Relaxed structures from a DFT study of interstitial B at the coincidence interface of tetragonal MoSi2(110) with Si-terminated 3C-SiC(111)

They can include metastable forms and reference structures, such as a clean host or a free molecule. Learned potentials proposed many of the starting structures, and made any amorphous part.

A periodic cell (BC36Mo24Si84), relaxed in r2SCAN with the first 30 atoms held:
145
Lattice="9.0347 0 0 4.4959 7.8367 0 -0.4958 0.0552 24.0466" pbc="T T T"
Si 1.462 2.623 20.817
Si 4.448 2.596 20.824
Si 2.939 5.212 20.77
Si 4.48 7.847 20.835
Si 7.48 7.832 20.814
Si 10.461 7.825 20.773
Si 7.458 2.603 20.939
Si 5.952 5.205 20.933
Si 8.965 5.215 20.911
C 11.989 6.964 21.324
C 2.941 1.724 21.387
C 5.919 1.68 21.503
C 4.384 4.33 21.497
C 7.455 4.339 21.492
C 10.521 4.354 21.494
C 8.992 6.992 21.493
C 9.02 1.738 21.565
C 5.98 6.989 21.563
Si 11.907 6.914 23.203
Si 2.877 1.684 23.277
Si 9.576 2.962 23.502
Mo 2.838 4.301 23.549
Si 7.32 6.858 23.499
Mo 5.127 0.347 23.55
Mo 0.604 0.367 23.583
Si 7.329 1.659 23.645
Si 5.136 2.99 23.623
Si 5.071 5.556 23.643
Mo 7.377 4.29 23.733
Si 9.638 5.598 23.667
Si 2.203 0.936 1.691
Si 2.229 3.554 1.718
Si 4.477 7.486 1.692
Si 8.983 7.493 1.717
Si 6.72 0.914 1.754
Mo 4.464 2.247 1.764
Mo 8.991 2.252 1.797
Si 6.733 3.559 1.811
Si 4.43 4.864 1.754
Si 8.984 4.863 1.811
Mo 6.721 6.17 1.797
Mo 11.244 6.172 1.794
Mo 1.085 0.274 4.014
Mo 5.601 0.279 4.013
Si 3.347 1.586 3.984
Si 7.872 1.588 4
Si 5.576 2.877 4
Si 10.105 2.881 4.004
Mo 3.332 4.189 4.018
Mo 7.85 4.195 4.043
Si 5.596 5.505 3.997
Si 10.127 5.511 3.999
Si 7.834 6.803 4
Si 12.354 6.802 4.003
Si 2.188 0.906 6.243
Si 6.724 0.911 6.244
Si 4.454 7.449 6.242
Si 8.98 7.447 6.242
Mo 4.464 2.214 6.251
Mo 8.984 2.214 6.268
Si 2.207 3.533 6.255
Si 6.732 3.531 6.276
Si 4.44 4.825 6.259
Si 8.967 4.822 6.271
Mo 6.708 6.14 6.265
Mo 11.226 6.143 6.254
Si 3.329 1.562 8.448
Mo 1.044 0.241 8.507
Mo 5.609 0.254 8.479
Si 7.852 1.569 8.531
Si 5.582 2.86 8.516
Mo 3.316 4.161 8.479
Mo 7.849 4.155 8.528
Si 5.592 5.463 8.515
Si 10.125 5.462 8.535
Si 7.822 6.755 8.47
Si 12.352 6.77 8.527
Si 10.069 2.868 8.551
Si 9.108 7.221 10.547
Si 2.029 1.136 10.559
Mo 4.401 2.205 10.63
Si 4.475 4.794 10.696
Mo 6.721 6.114 10.697
Mo 11.286 6.106 10.703
Si 6.675 0.894 10.773
Si 6.658 3.518 10.793
Si 2.23 3.579 10.847
Mo 8.92 2.232 10.868
Si 8.983 4.795 10.949
Si 4.473 7.396 10.904
B 3.297 0.223 11.572
Si 4.459 2.627 13.159
Si 2.929 5.286 13.183
Si 6.028 5.322 13.218
Si 10.522 7.825 13.232
Si 0.018 0.059 13.333
Si 1.433 2.642 13.298
Si 7.526 2.659 13.274
Si 8.962 5.225 13.318
Si 3.002 0.066 13.433
C 5.996 1.759 13.847
C 4.481 4.407 13.797
C 10.496 4.387 13.922
C 9.021 6.971 13.933
C 12.034 7.01 13.916
C 2.962 1.824 13.966
C 8.996 1.779 13.998
C 7.466 4.377 13.958
C 5.992 7.022 13.994
Si 4.477 4.388 15.74
Si 2.968 1.793 15.814
Si 5.991 1.762 15.77
Si 7.474 4.372 15.823
Si 10.494 4.374 15.808
Si 8.997 6.977 15.819
Si 12.012 6.995 15.812
Si 8.998 1.773 15.864
Si 5.978 6.997 15.852
C 4.478 0.894 16.41
C 2.977 3.523 16.427
C 5.967 3.5 16.43
C 4.474 6.112 16.44
C 10.501 6.113 16.433
C 1.478 0.904 16.468
C 7.487 0.895 16.451
C 8.984 3.516 16.473
C 7.485 6.108 16.465
Si 1.47 0.888 18.328
Si 4.474 0.881 18.294
Si 7.486 0.882 18.33
Si 2.965 3.501 18.302
Si 5.97 3.492 18.339
Si 4.464 6.103 18.323
Si 10.48 6.1 18.311
Si 8.969 3.5 18.358
Si 7.471 6.089 18.353
C 1.451 2.631 18.948
C 4.464 2.617 18.943
C 2.953 5.231 18.914
C 7.468 7.834 18.944
C 10.469 7.842 18.91
C 7.471 2.604 19.007
C 5.951 5.233 19.004
C 8.986 5.237 19
C 4.469 7.852 18.953

A periodic cell (BC36Mo24Si84), relaxed in r2SCAN with the first 30 atoms held:
145
Lattice="9.0347 0 0 4.4959 7.8367 0 -0.4958 0.0552 24.0466" pbc="T T T"
Si 1.462 2.623 20.817
Si 4.448 2.596 20.824
Si 2.939 5.212 20.77
Si 4.48 7.847 20.835
Si 7.48 7.832 20.814
Si 10.461 7.825 20.773
Si 7.458 2.603 20.939
Si 5.952 5.205 20.933
Si 8.965 5.215 20.911
C 11.989 6.964 21.324
C 2.941 1.724 21.387
C 5.919 1.68 21.503
C 4.384 4.33 21.497
C 7.455 4.339 21.492
C 10.521 4.354 21.494
C 8.992 6.992 21.493
C 9.02 1.738 21.565
C 5.98 6.989 21.563
Si 11.907 6.914 23.203
Si 2.877 1.684 23.277
Si 9.576 2.962 23.502
Mo 2.838 4.301 23.549
Si 7.32 6.858 23.499
Mo 5.127 0.347 23.55
Mo 0.604 0.367 23.583
Si 7.329 1.659 23.645
Si 5.136 2.99 23.623
Si 5.071 5.556 23.643
Mo 7.377 4.29 23.733
Si 9.638 5.598 23.667
Si 2.203 0.976 1.689
Si 2.231 3.597 1.719
Si 4.48 7.527 1.695
Si 8.982 7.535 1.718
Si 6.716 0.956 1.755
Mo 4.466 2.289 1.774
Mo 8.994 2.292 1.801
Si 6.732 3.603 1.813
Si 4.431 4.906 1.755
Si 8.982 4.905 1.808
Mo 6.723 6.212 1.803
Mo 11.246 6.216 1.796
Mo 1.088 0.357 4.029
Mo 5.602 0.358 4.026
Si 3.35 1.667 3.992
Si 7.87 1.665 3.994
Si 5.576 2.958 4.005
Si 10.109 2.961 3.999
Mo 3.338 4.274 4.027
Mo 7.854 4.274 4.048
Si 5.601 5.589 4.011
Si 10.13 5.596 3.998
Si 7.833 6.883 4.003
Si 12.361 6.885 3.993
Si 2.225 3.657 6.244
Si 2.197 1.009 6.258
Si 6.722 1.03 6.256
Mo 4.467 2.338 6.272
Mo 8.986 2.333 6.269
Si 6.743 3.652 6.28
Si 4.444 4.947 6.28
Si 8.963 4.946 6.252
Mo 6.712 6.257 6.286
Mo 11.235 6.262 6.26
Si 4.461 7.563 6.264
Si 8.974 7.579 6.254
Si 10.126 2.853 8.404
Si 10.093 5.789 8.403
Mo 1.059 0.387 8.544
Mo 5.611 0.412 8.507
Si 3.346 1.694 8.501
Si 7.855 1.712 8.54
Si 5.591 3.042 8.496
Mo 3.292 4.314 8.52
Mo 7.892 4.335 8.524
Si 5.611 5.618 8.536
Si 7.816 6.932 8.559
Si 12.36 6.926 8.594
B 10.102 4.322 9.777
Mo 4.487 2.377 10.604
Si 4.498 5.015 10.723
Mo 11.191 6.229 10.731
Si 2.198 1.036 10.762
Si 6.727 1.071 10.767
Mo 8.995 2.477 10.762
Si 6.69 3.674 10.78
Mo 6.687 6.298 10.774
Si 8.978 7.655 10.779
Si 4.42 7.638 11.049
Si 2.424 3.6 11.096
Si 8.793 5.088 11.138
Si 4.473 2.524 13.132
Si 7.552 2.548 13.244
Si 6.008 5.21 13.241
Si 7.394 7.7 13.231
Si 10.493 7.71 13.225
Si 1.391 2.547 13.27
Si 2.898 5.179 13.25
Si 8.98 5.132 13.403
Si 4.446 7.75 13.378
C 2.944 1.655 13.816
C 6.001 1.659 13.821
C 4.461 4.294 13.813
C 8.953 6.906 13.901
C 8.984 1.654 14
C 7.458 4.272 13.957
C 10.482 4.27 13.983
C 5.94 6.895 14.017
C 11.97 6.89 13.982
Si 2.951 1.681 15.736
Si 5.985 1.686 15.753
Si 4.461 4.306 15.75
Si 7.46 4.292 15.828
Si 10.476 4.291 15.84
Si 8.957 6.917 15.801
Si 11.972 6.908 15.847
Si 8.984 1.689 15.857
Si 5.955 6.911 15.861
C 4.463 0.831 16.387
C 2.964 3.418 16.4
C 5.955 3.424 16.43
C 10.455 6.04 16.444
C 1.47 0.827 16.452
C 7.472 0.822 16.455
C 8.964 3.434 16.483
C 4.449 6.032 16.454
C 7.466 6.034 16.469
Si 1.466 0.845 18.319
Si 4.463 0.842 18.283
Si 7.476 0.84 18.331
Si 2.957 3.443 18.289
Si 5.962 3.447 18.34
Si 4.452 6.057 18.329
Si 10.458 6.057 18.316
Si 8.957 3.453 18.363
Si 7.461 6.045 18.356
C 1.443 2.589 18.945
C 4.457 2.577 18.941
C 2.938 5.185 18.906
C 4.463 7.814 18.95
C 7.462 7.796 18.942
C 10.457 7.805 18.908
C 7.461 2.564 19.013
C 5.941 5.194 19.006
C 8.973 5.196 19.007

A periodic cell (BC36Mo24Si84), relaxed in r2SCAN with the first 30 atoms held:
145
Lattice="9.0347 0 0 4.4959 7.8367 0 -0.4958 0.0552 24.0466" pbc="T T T"
Si 1.462 2.623 20.817
Si 4.448 2.596 20.824
Si 2.939 5.212 20.77
Si 4.48 7.847 20.835
Si 7.48 7.832 20.814
Si 10.461 7.825 20.773
Si 7.458 2.603 20.939
Si 5.952 5.205 20.933
Si 8.965 5.215 20.911
C 11.989 6.964 21.324
C 2.941 1.724 21.387
C 5.919 1.68 21.503
C 4.384 4.33 21.497
C 7.455 4.339 21.492
C 10.521 4.354 21.494
C 8.992 6.992 21.493
C 9.02 1.738 21.565
C 5.98 6.989 21.563
Si 11.907 6.914 23.203
Si 2.877 1.684 23.277
Si 9.576 2.962 23.502
Mo 2.838 4.301 23.549
Si 7.32 6.858 23.499
Mo 5.127 0.347 23.55
Mo 0.604 0.367 23.583
Si 7.329 1.659 23.645
Si 5.136 2.99 23.623
Si 5.071 5.556 23.643
Mo 7.377 4.29 23.733
Si 9.638 5.598 23.667
Si 2.215 0.97 1.69
Si 2.241 3.589 1.724
Si 4.489 7.52 1.7
Si 8.994 7.527 1.722
Si 6.731 0.949 1.758
Mo 4.478 2.282 1.764
Mo 9.005 2.287 1.796
Si 6.744 3.594 1.818
Si 4.443 4.9 1.758
Si 8.996 4.899 1.812
Mo 6.736 6.204 1.795
Mo 11.259 6.209 1.79
Mo 1.11 0.343 4.011
Mo 5.624 0.344 4.013
Si 3.371 1.653 3.99
Si 7.894 1.653 4.007
Si 5.602 2.945 4.004
Si 10.131 2.95 4.008
Mo 3.358 4.258 4.016
Mo 7.877 4.261 4.041
Si 5.623 5.575 4.007
Si 10.149 5.578 4.005
Si 7.86 6.869 4.006
Si 12.378 6.87 4.01
Si 2.233 1.005 6.237
Mo 4.501 2.315 6.245
Si 6.753 1.008 6.258
Mo 9.017 2.319 6.264
Si 2.241 3.63 6.269
Si 6.771 3.634 6.275
Si 4.481 4.925 6.256
Si 9.005 4.929 6.289
Mo 6.748 6.236 6.262
Mo 11.262 6.24 6.252
Si 4.494 7.546 6.26
Si 9.009 7.544 6.259
Mo 1.126 0.368 8.481
Mo 5.642 0.371 8.48
Si 3.361 1.676 8.476
Si 7.913 1.694 8.52
Si 5.628 3.002 8.492
Mo 3.358 4.298 8.471
Mo 7.899 4.303 8.538
Si 5.644 5.593 8.527
Si 7.888 6.896 8.538
Si 12.379 6.889 8.509
Si 10.137 2.988 8.552
Si 10.154 5.609 8.594
Si 6.626 1.207 10.639
Mo 4.47 2.368 10.586
Si 4.653 7.384 10.631
Mo 11.327 6.261 10.749
Si 2.247 1.042 10.765
Mo 9.01 2.331 10.771
Si 2.245 3.654 10.771
Si 6.745 3.689 10.81
Si 4.489 4.895 10.751
Mo 6.775 6.266 10.768
Si 9.031 7.609 10.791
Si 9.061 4.957 10.949
B 7.955 0.395 11.767
Si 4.439 2.536 13.124
Si 1.342 2.525 13.244
Si 2.887 5.214 13.24
Si 5.984 5.23 13.237
Si 7.368 7.702 13.215
Si 10.505 7.718 13.237
Si 7.519 2.568 13.281
Si 8.948 5.147 13.306
Si 4.3 7.827 13.485
C 2.912 1.657 13.796
C 5.969 1.672 13.83
C 4.443 4.306 13.805
C 7.442 4.309 13.948
C 10.455 4.273 13.912
C 8.93 6.907 13.876
C 5.862 6.939 13.964
C 8.951 1.717 14.088
C 11.912 6.861 14.094
Si 2.928 1.687 15.721
Si 4.445 4.317 15.741
Si 5.964 1.696 15.758
Si 7.445 4.313 15.82
Si 10.45 4.3 15.798
Si 5.916 6.932 15.839
Si 8.936 6.92 15.782
Si 8.959 1.719 15.908
Si 11.935 6.903 15.907
C 4.441 0.835 16.38
C 2.941 3.429 16.379
C 5.941 3.438 16.427
C 1.451 0.839 16.459
C 7.447 0.832 16.484
C 8.945 3.464 16.499
C 4.433 6.037 16.468
C 10.415 6.034 16.462
C 7.433 6.056 16.452
Si 1.456 0.85 18.321
Si 4.45 0.845 18.276
Si 7.46 0.848 18.345
Si 2.943 3.45 18.276
Si 5.952 3.454 18.335
Si 4.444 6.061 18.335
Si 7.443 6.056 18.347
Si 10.435 6.055 18.322
Si 8.945 3.469 18.369
C 1.432 2.596 18.946
C 4.445 2.583 18.936
C 2.925 5.189 18.907
C 7.452 7.802 18.945
C 10.442 7.807 18.914
C 7.451 2.572 19.02
C 5.932 5.198 19.011
C 8.953 5.205 19.017
C 4.454 7.82 18.956

A periodic cell (BC36Mo24Si84), relaxed in r2SCAN with the first 30 atoms held:
145
Lattice="9.0347 0 0 4.4959 7.8367 0 -0.4958 0.0552 24.0466" pbc="T T T"
Si 1.462 2.623 20.817
Si 4.448 2.596 20.824
Si 2.939 5.212 20.77
Si 4.48 7.847 20.835
Si 7.48 7.832 20.814
Si 10.461 7.825 20.773
Si 7.458 2.603 20.939
Si 5.952 5.205 20.933
Si 8.965 5.215 20.911
C 11.989 6.964 21.324
C 2.941 1.724 21.387
C 5.919 1.68 21.503
C 4.384 4.33 21.497
C 7.455 4.339 21.492
C 10.521 4.354 21.494
C 8.992 6.992 21.493
C 9.02 1.738 21.565
C 5.98 6.989 21.563
Si 11.907 6.914 23.203
Si 2.877 1.684 23.277
Si 9.576 2.962 23.502
Mo 2.838 4.301 23.549
Si 7.32 6.858 23.499
Mo 5.127 0.347 23.55
Mo 0.604 0.367 23.583
Si 7.329 1.659 23.645
Si 5.136 2.99 23.623
Si 5.071 5.556 23.643
Mo 7.377 4.29 23.733
Si 9.638 5.598 23.667
Si 2.204 0.98 1.688
Si 2.231 3.599 1.718
Si 4.479 7.53 1.696
Si 8.982 7.538 1.719
Si 6.717 0.958 1.756
Mo 4.467 2.293 1.774
Mo 8.994 2.295 1.802
Si 6.733 3.606 1.814
Si 4.43 4.909 1.755
Si 8.981 4.908 1.808
Mo 6.724 6.215 1.803
Mo 11.246 6.22 1.796
Mo 1.09 0.364 4.026
Mo 5.602 0.362 4.026
Si 3.35 1.671 3.996
Si 7.872 1.675 4.001
Si 5.575 2.962 4.002
Si 10.112 2.97 3.994
Mo 3.337 4.278 4.027
Si 5.604 5.598 4.004
Si 10.127 5.598 3.991
Si 7.836 6.892 4.011
Si 12.357 6.888 4.004
Mo 7.855 4.282 4.05
Si 6.712 1.031 6.243
Si 4.472 7.582 6.244
Si 2.188 1.033 6.271
Mo 4.467 2.342 6.272
Mo 8.986 2.352 6.269
Si 2.213 3.656 6.262
Si 6.733 3.677 6.268
Si 4.455 4.943 6.253
Si 8.974 4.964 6.274
Mo 6.718 6.27 6.286
Mo 11.233 6.266 6.261
Si 8.987 7.576 6.283
Si 7.824 1.887 8.401
Si 12.377 6.783 8.399
Mo 1.04 0.404 8.53
Mo 5.639 0.418 8.527
Si 3.331 1.692 8.489
Si 5.578 3.036 8.51
Mo 3.319 4.321 8.497
Mo 7.867 4.354 8.54
Si 7.821 6.954 8.537
Si 10.1 3.03 8.553
Si 5.615 5.639 8.558
Si 10.111 5.647 8.604
B 7.887 0.425 9.777
Mo 4.444 2.4 10.602
Mo 11.279 6.345 10.739
Si 8.915 7.631 10.739
Si 2.205 1.085 10.769
Mo 8.956 2.349 10.767
Si 2.219 3.698 10.795
Si 6.702 3.722 10.768
Si 4.457 4.979 10.753
Mo 6.725 6.301 10.774
Si 9 5.011 10.976
Si 6.515 1.155 11.093
Si 4.628 7.557 11.211
Si 4.446 2.53 13.127
Si 1.357 2.51 13.224
Si 2.903 5.193 13.219
Si 6.019 5.208 13.24
Si 7.401 7.675 13.227
Si 7.544 2.532 13.272
Si 8.97 5.126 13.304
Si 10.505 7.714 13.274
Si 4.431 7.748 13.47
C 2.925 1.639 13.794
C 4.461 4.301 13.8
C 5.974 1.67 13.854
C 7.471 4.271 13.939
C 10.478 4.255 13.904
C 8.96 6.885 13.884
C 8.973 1.654 14.041
C 5.948 6.885 14.04
C 11.961 6.876 14.026
Si 2.942 1.673 15.723
Si 4.461 4.307 15.742
Si 5.976 1.686 15.773
Si 7.467 4.291 15.817
Si 10.472 4.283 15.791
Si 8.957 6.903 15.79
Si 8.979 1.688 15.882
Si 5.959 6.904 15.878
Si 11.965 6.899 15.874
C 4.454 0.82 16.382
C 2.959 3.415 16.377
C 5.956 3.429 16.427
C 10.449 6.022 16.441
C 1.468 0.823 16.461
C 7.464 0.818 16.47
C 8.968 3.436 16.478
C 4.449 6.027 16.465
C 7.469 6.027 16.472
Si 1.466 0.842 18.323
Si 4.459 0.836 18.279
Si 7.472 0.837 18.339
Si 2.954 3.441 18.276
Si 5.962 3.448 18.338
Si 10.454 6.048 18.314
Si 4.452 6.053 18.335
Si 8.959 3.454 18.36
Si 7.462 6.041 18.358
C 1.443 2.588 18.944
C 4.454 2.575 18.934
C 2.936 5.181 18.905
C 7.461 7.792 18.944
C 10.453 7.799 18.907
C 7.461 2.564 19.012
C 5.941 5.192 19.009
C 8.972 5.192 19.011
C 4.462 7.812 18.954

A periodic cell (BC36Mo24Si84), relaxed in r2SCAN with the first 30 atoms held:
145
Lattice="9.0347 0 0 4.4959 7.8367 0 -0.4958 0.0552 24.0466" pbc="T T T"
Si 1.462 2.623 20.817
Si 4.448 2.596 20.824
Si 2.939 5.212 20.77
Si 4.48 7.847 20.835
Si 7.48 7.832 20.814
Si 10.461 7.825 20.773
Si 7.458 2.603 20.939
Si 5.952 5.205 20.933
Si 8.965 5.215 20.911
C 11.989 6.964 21.324
C 2.941 1.724 21.387
C 5.919 1.68 21.503
C 4.384 4.33 21.497
C 7.455 4.339 21.492
C 10.521 4.354 21.494
C 8.992 6.992 21.493
C 9.02 1.738 21.565
C 5.98 6.989 21.563
Si 11.907 6.914 23.203
Si 2.877 1.684 23.277
Si 9.576 2.962 23.502
Mo 2.838 4.301 23.549
Si 7.32 6.858 23.499
Mo 5.127 0.347 23.55
Mo 0.604 0.367 23.583
Si 7.329 1.659 23.645
Si 5.136 2.99 23.623
Si 5.071 5.556 23.643
Mo 7.377 4.29 23.733
Si 9.638 5.598 23.667
Si 2.211 0.916 1.695
Si 2.239 3.534 1.719
Si 4.488 7.468 1.695
Si 8.993 7.473 1.72
Si 6.73 0.892 1.756
Mo 4.474 2.226 1.767
Mo 9.001 2.232 1.8
Si 6.743 3.538 1.811
Si 4.44 4.844 1.757
Si 8.994 4.843 1.812
Mo 6.73 6.152 1.801
Mo 11.255 6.151 1.798
Mo 1.104 0.236 4.026
Mo 5.62 0.24 4.019
Si 3.365 1.546 3.991
Si 7.893 1.547 4.005
Si 5.591 2.836 3.999
Si 10.124 2.84 4.008
Mo 3.351 4.152 4.023
Mo 7.87 4.156 4.042
Si 5.616 5.47 4.004
Si 10.148 5.474 4
Si 7.853 6.765 4.006
Si 12.377 6.766 4.01
Si 6.751 3.468 6.244
Si 2.218 0.847 6.263
Si 6.752 0.854 6.254
Mo 4.491 2.153 6.258
Mo 9.011 2.156 6.277
Si 2.238 3.472 6.259
Si 4.469 4.769 6.264
Si 8.995 4.763 6.262
Mo 6.738 6.082 6.276
Mo 11.256 6.089 6.261
Si 4.491 7.394 6.28
Si 9.005 7.396 6.251
Mo 5.649 0.182 8.498
Si 3.359 1.492 8.502
Si 7.899 1.467 8.546
Si 5.625 2.797 8.494
Mo 3.349 4.089 8.481
Mo 7.873 4.065 8.489
Si 5.624 5.407 8.521
Si 10.162 5.406 8.477
Si 7.867 6.695 8.498
Mo 1.104 0.169 8.571
Si 10.134 2.742 8.555
Si 12.381 6.697 8.568
Si 9.117 4.432 10.549
Mo 4.508 2.196 10.616
Si 8.938 7.562 10.604
Si 4.492 4.745 10.69
Mo 6.8 6.005 10.728
Mo 11.236 5.972 10.708
Si 6.704 0.799 10.839
Si 6.724 3.427 10.843
Si 2.26 0.808 10.887
Mo 9.017 2.055 10.912
Si 2.332 3.4 10.857
Si 4.501 7.251 10.876
B 8.998 5.954 11.604
Si 4.467 2.66 13.143
Si 2.9 5.312 13.184
Si 6.033 5.323 13.204
Si -0.037 0.08 13.315
Si 2.901 0.091 13.282
Si 6.006 0.109 13.256
Si 1.399 2.696 13.292
Si 7.535 2.711 13.295
Si 8.983 5.339 13.417
C 4.467 4.437 13.786
C 2.942 1.84 13.884
C 6 1.847 13.893
C 11.98 7.047 13.914
C 8.959 7.134 13.934
C 8.986 1.801 14
C 7.487 4.434 13.97
C 10.48 4.426 13.956
C 5.944 7.038 13.959
Si 4.466 4.416 15.731
Si 2.956 1.807 15.774
Si 5.985 1.815 15.793
Si 7.472 4.409 15.835
Si 10.482 4.402 15.82
Si 5.955 7.022 15.827
Si 11.983 7.027 15.806
Si 8.963 7.058 15.822
Si 8.985 1.797 15.866
C 1.47 0.926 16.45
C 4.466 0.954 16.425
C 2.967 3.538 16.408
C 5.961 3.547 16.443
C 4.452 6.14 16.427
C 10.466 6.153 16.42
C 7.475 0.924 16.456
C 8.975 3.538 16.481
C 7.468 6.15 16.457
Si 1.466 0.902 18.32
Si 4.466 0.909 18.303
Si 7.479 0.899 18.332
Si 2.959 3.512 18.292
Si 5.965 3.517 18.346
Si 4.453 6.121 18.315
Si 7.461 6.112 18.35
Si 10.465 6.121 18.304
Si 8.962 3.514 18.363
C 1.446 2.643 18.944
C 4.459 2.64 18.948
C 2.941 5.245 18.902
C 4.464 7.867 18.949
C 7.463 7.853 18.943
C 10.461 7.86 18.909
C 7.464 2.619 19.011
C 5.942 5.255 19.004
C 8.976 5.253 18.997

A periodic cell (BC36Mo24Si84), relaxed in r2SCAN with the first 30 atoms held:
145
Lattice="9.0347 0 0 4.4959 7.8367 0 -0.4958 0.0552 24.0466" pbc="T T T"
Si 1.462 2.623 20.817
Si 4.448 2.596 20.824
Si 2.939 5.212 20.77
Si 4.48 7.847 20.835
Si 7.48 7.832 20.814
Si 10.461 7.825 20.773
Si 7.458 2.603 20.939
Si 5.952 5.205 20.933
Si 8.965 5.215 20.911
C 11.989 6.964 21.324
C 2.941 1.724 21.387
C 5.919 1.68 21.503
C 4.384 4.33 21.497
C 7.455 4.339 21.492
C 10.521 4.354 21.494
C 8.992 6.992 21.493
C 9.02 1.738 21.565
C 5.98 6.989 21.563
Si 11.907 6.914 23.203
Si 2.877 1.684 23.277
Si 9.576 2.962 23.502
Mo 2.838 4.301 23.549
Si 7.32 6.858 23.499
Mo 5.127 0.347 23.55
Mo 0.604 0.367 23.583
Si 7.329 1.659 23.645
Si 5.136 2.99 23.623
Si 5.071 5.556 23.643
Mo 7.377 4.29 23.733
Si 9.638 5.598 23.667
Si 2.204 0.981 1.688
Si 2.231 3.599 1.721
Si 4.48 7.53 1.697
Si 8.984 7.539 1.717
Si 6.719 0.96 1.757
Mo 4.468 2.293 1.774
Mo 8.995 2.295 1.804
Si 6.735 3.605 1.814
Si 4.43 4.909 1.754
Si 8.983 4.907 1.808
Mo 6.724 6.215 1.8
Mo 11.247 6.22 1.796
Mo 1.093 0.362 4.026
Mo 5.606 0.364 4.026
Si 3.351 1.673 3.996
Si 7.878 1.675 4.005
Si 5.577 2.963 4.003
Si 10.112 2.968 4.013
Mo 3.337 4.278 4.027
Si 5.604 5.595 4
Si 10.129 5.598 3.99
Si 7.841 6.892 3.994
Si 12.358 6.89 4.003
Mo 7.857 4.282 4.051
Si 4.444 4.948 6.242
Si 4.475 7.584 6.242
Si 2.196 1.025 6.272
Si 6.716 1.046 6.252
Mo 4.468 2.345 6.273
Mo 8.993 2.348 6.286
Si 2.22 3.666 6.286
Si 6.75 3.653 6.27
Si 8.982 4.955 6.275
Mo 6.722 6.266 6.27
Mo 11.234 6.269 6.261
Si 8.98 7.577 6.261
Si 5.713 5.534 8.409
Si 12.235 7.035 8.392
Mo 1.054 0.382 8.533
Mo 5.593 0.409 8.509
Si 3.314 1.732 8.491
Si 5.596 3.011 8.51
Si 10.107 3.005 8.546
Mo 7.876 4.344 8.539
Mo 3.353 4.36 8.516
Si 7.846 6.936 8.545
Si 7.872 1.747 8.555
Si 10.122 5.638 8.605
B 4.475 6.337 9.781
Mo 4.462 2.382 10.606
Si 2.191 3.663 10.747
Mo 11.313 6.306 10.743
Si 2.208 1.092 10.771
Si 6.708 1.1 10.762
Mo 8.991 2.436 10.775
Si 6.735 3.672 10.764
Mo 6.639 6.317 10.764
Si 8.985 7.641 10.789
Si 8.976 5.055 10.975
Si 4.425 4.798 11.106
Si 4.485 7.824 11.206
Si 4.455 2.505 13.131
Si 1.358 2.516 13.225
Si 7.55 2.543 13.247
Si 7.388 7.673 13.222
Si 10.494 7.7 13.227
Si 8.968 5.128 13.303
Si 2.909 5.193 13.252
Si 6.006 5.209 13.266
Si 4.436 7.735 13.475
C 2.921 1.637 13.793
C 5.994 1.653 13.816
C 4.458 4.276 13.832
C 7.467 4.274 13.937
C 10.476 4.258 13.907
C 8.951 6.886 13.881
C 8.973 1.652 14.034
C 11.954 6.878 14.023
C 5.945 6.882 14.051
Si 2.94 1.671 15.722
Si 5.982 1.679 15.75
Si 4.459 4.3 15.763
Si 7.465 4.292 15.816
Si 10.47 4.284 15.795
Si 8.954 6.903 15.785
Si 8.977 1.686 15.876
Si 5.958 6.903 15.886
Si 11.961 6.9 15.872
C 4.456 0.821 16.374
C 2.954 3.412 16.383
C 5.958 3.421 16.425
C 10.446 6.024 16.44
C 1.466 0.822 16.461
C 7.464 0.817 16.467
C 8.966 3.435 16.475
C 4.445 6.025 16.467
C 7.469 6.026 16.475
Si 1.464 0.842 18.323
Si 4.46 0.837 18.275
Si 7.471 0.837 18.337
Si 2.951 3.44 18.28
Si 5.963 3.444 18.338
Si 10.452 6.048 18.313
Si 4.45 6.053 18.337
Si 8.958 3.454 18.359
Si 7.462 6.041 18.359
C 1.44 2.587 18.945
C 4.454 2.574 18.933
C 2.934 5.18 18.906
C 7.461 7.793 18.942
C 10.452 7.799 18.906
C 7.461 2.563 19.012
C 5.941 5.19 19.008
C 8.971 5.191 19.011
C 4.461 7.812 18.953
